Relaxed structures: Cs3PS3

In Cs3PS3, a fraction x of the S atoms was replaced by Se. Every composition used one cell of 14 atoms with 6 of these sites, and the atoms and the lattice relaxed.

Cs3PS3 (R3m), relaxed in HSE06 (VASP):
{"group": "R3m", "cell": {"a": 11.144, "c": 6.928}, "sites": [["Cs", "9b", 0.0605, 0.5302, 0.6654], ["P", "3a", 0, 0, 0.6161], ["S", "9b", 0.1007, 0.2015, 0.499]]}

Cs3PS3 (R3m), relaxed in PBEsol (VASP):
{"group": "R3m", "cell": {"a": 10.713, "c": 6.913}, "sites": [["Cs", "9b", 0.0651, 0.5325, 0.6649], ["P", "3a", 0, 0, 0.6175], ["S", "9b", 0.1054, 0.2108, 0.4991]]}

Cs3PSeS2 (Cm), relaxed in HSE06 (VASP):
{"group": "Cm", "cell": {"a": 7.937, "b": 11.243, "c": 6.993, "beta": 123.37}, "sites": [["Cs", "2a", 0.4199, 0, 0.2761], ["Cs", "4b", 0.2751, 0.3027, 0.8549], ["P", "2a", 0.0011, 0, 0.382], ["S", "4b", 0.356, 0.3502, 0.404], ["Se", "2a", 0.3167, 0, 0.7146]]}

Cs3PSeS2 (Cm), relaxed in PBEsol (VASP):
{"group": "Cm", "cell": {"a": 7.756, "b": 10.87, "c": 6.728, "beta": 122.77}, "sites": [["Cs", "2a", 0.3659, 0.5, 0.2733], ["Cs", "4b", 0.0714, 0.1976, 0.8642], ["P", "2a", 0.3832, 0, 0.3749], ["S", "4b", 0.0528, 0.3435, 0.3952], ["Se", "2a", 0.393, 0, 0.7236]]}

Cs3PSeS2 (Cm), relaxed in r2SCAN (VASP):
{"group": "Cm", "cell": {"a": 7.881, "b": 11.036, "c": 6.86, "beta": 122.85}, "sites": [["Cs", "2a", 0.3662, 0.5, 0.2719], ["Cs", "4b", 0.0711, 0.1966, 0.8641], ["P", "2a", 0.3854, 0, 0.3779], ["S", "4b", 0.051, 0.346, 0.3964], ["Se", "2a", 0.3945, 0, 0.7195]]}

Cs3PSe2S (Cm), relaxed in HSE06 (VASP):
{"group": "Cm", "cell": {"a": 8.319, "b": 11.479, "c": 6.938, "beta": 125.52}, "sites": [["Cs", "2a", 0.1203, 0, 0.7146], ["Cs", "4b", 0.4426, 0.2844, 0.1245], ["P", "2a", 0.1196, 0.5, 0.6231], ["S", "2a", 0.0934, 0.5, 0.3059], ["Se", "4b", 0.4455, 0.1574, 0.6085]]}

Cs3PSe2S (Cm), relaxed in PBEsol (VASP):
{"group": "Cm", "cell": {"a": 8.003, "b": 10.932, "c": 6.75, "beta": 123.39}, "sites": [["Cs", "2a", 0.3737, 0.5, 0.2717], ["Cs", "4b", 0.0649, 0.2055, 0.8732], ["P", "2a", 0.3761, 0, 0.3827], ["S", "2a", 0.3976, 0, 0.7066], ["Se", "4b", 0.0567, 0.3347, 0.3916]]}

Cs3PSe2S (Cm), relaxed in r2SCAN (VASP):
{"group": "Cm", "cell": {"a": 8.144, "b": 11.137, "c": 6.855, "beta": 123.48}, "sites": [["Cs", "2a", 0.3743, 0.5, 0.2708], ["Cs", "4b", 0.0639, 0.2049, 0.8739], ["P", "2a", 0.3788, 0, 0.3847], ["S", "2a", 0.3994, 0, 0.7025], ["Se", "4b", 0.0551, 0.3375, 0.3923]]}

Cs6P2Se5S (Cm), relaxed in PBEsol (VASP):
{"group": "Cm", "cell": {"a": 11.387, "b": 10.981, "c": 7.971, "beta": 93.16}, "sites": [["Cs", "2a", 0.1309, 0.5, 0.7649], ["Cs", "2a", 0.1383, 0, 0.2616], ["Cs", "4b", 0.4354, 0.2964, 0.8685], ["Cs", "4b", 0.4361, 0.2003, 0.3676], ["P", "2a", 0.1887, 0.5, 0.313], ["P", "2a", 0.1914, 0, 0.8147], ["S", "2a", 0.3528, 0, 0.9559], ["Se", "2a", 0.3616, 0.5, 0.4703], ["Se", "4b", 0.1959, 0.1652, 0.639], ["Se", "4b", 0.1961, 0.3352, 0.1394]]}

Cs6P2Se5S (Cm), relaxed in r2SCAN (VASP):
{"group": "Cm", "cell": {"a": 11.566, "b": 11.186, "c": 8.11, "beta": 93.09}, "sites": [["Cs", "2a", 0.1301, 0.5, 0.7636], ["Cs", "2a", 0.138, 0, 0.2616], ["Cs", "4b", 0.4358, 0.2973, 0.8693], ["Cs", "4b", 0.436, 0.2, 0.3681], ["P", "2a", 0.1894, 0.5, 0.3107], ["P", "2a", 0.1931, 0, 0.8141], ["S", "2a", 0.3511, 0, 0.9534], ["Se", "2a", 0.359, 0.5, 0.4658], ["Se", "4b", 0.1962, 0.3381, 0.1409], ["Se", "4b", 0.197, 0.1622, 0.6419]]}

Cs3PSe3 (R3m), relaxed in HSE06 (VASP):
{"group": "R3m", "cell": {"a": 11.446, "c": 7.22}, "sites": [["Cs", "9b", 0.0627, 0.5313, 0.6639], ["P", "3a", 0, 0, 0.6215], ["Se", "9b", 0.1052, 0.2105, 0.4988]]}

Cs3PSe3 (R3m), relaxed in PBEsol (VASP):
{"group": "R3m", "cell": {"a": 11.03, "c": 7.174}, "sites": [["Cs", "9b", 0.0675, 0.5337, 0.6636], ["P", "3a", 0, 0, 0.6235], ["Se", "9b", 0.1098, 0.2195, 0.4984]]}

Cs3PSe3 (R3m), relaxed in r2SCAN (VASP):
{"group": "R3m", "cell": {"a": 11.233, "c": 7.287}, "sites": [["Cs", "9b", 0.0682, 0.5341, 0.6638], ["P", "3a", 0, 0, 0.6209], ["Se", "9b", 0.1078, 0.2156, 0.499]]}
